Relaxed structures from a DFT study of gaseous CH2=C=O; name: ketene

They can include metastable forms and fragments. An ion may have rearranged or come apart. Learned potentials proposed many of the starting structures.

The neutral form of the molecule with SMILES C=C=O (2 C, 2 H and 1 O atoms, singlet), relaxed in ωB97X-D3(BJ):
5
pbc="F F F"
C -0.533 0.035 -0.109
C 0.749 -0.049 0.153
O 1.881 -0.124 0.385
H -0.974 1.007 -0.277
H -1.123 -0.868 -0.153

The cation of the molecule with SMILES C=C=O (2 C, 2 H and 1 O atoms, charge +1, doublet), relaxed in ωB97X-D3(BJ):
5
pbc="F F F"
C -0.564 0.052 -0.076
C 0.802 -0.074 0.109
O 1.909 -0.175 0.259
H -0.979 1.05 -0.197
H -1.168 -0.853 -0.094

The anion of the molecule with SMILES C=C=O (2 C, 2 H and 1 O atoms, charge -1, doublet), relaxed in ωB97X-D3(BJ):
5
pbc="F F F"
C -0.507 0.006 -0.163
C 0.766 -0.422 0.093
O 1.79 0.04 0.598
H -0.819 1.021 0.112
H -1.23 -0.644 -0.64

The neutral form of the molecule with SMILES [CH]=C=O (2 C, 1 H and 1 O atoms, doublet), relaxed in ωB97X-D3(BJ):
4
pbc="F F F"
C -0.625 0.406 -0.051
C 0.563 -0.093 -0.017
O 1.695 -0.384 -0.029
H -1.633 0.071 0.097

The cation of the molecule with SMILES [CH]=C=O (2 C, 1 H and 1 O atoms, charge +1, triplet), relaxed in ωB97X-D3(BJ):
4
pbc="F F F"
C -0.623 0.251 -0.007
C 0.597 -0.244 0.007
O 1.65 -0.672 0.018
H -1.624 0.665 -0.018

The anion of the molecule with SMILES [CH]=C=O (2 C, 1 H and 1 O atoms, charge -1, singlet), relaxed in ωB97X-D3(BJ):
4
pbc="F F F"
C -0.578 0.28 -0.317
C 0.457 -0.312 0.061
O 1.469 -0.944 0.322
H -1.348 0.975 -0.066
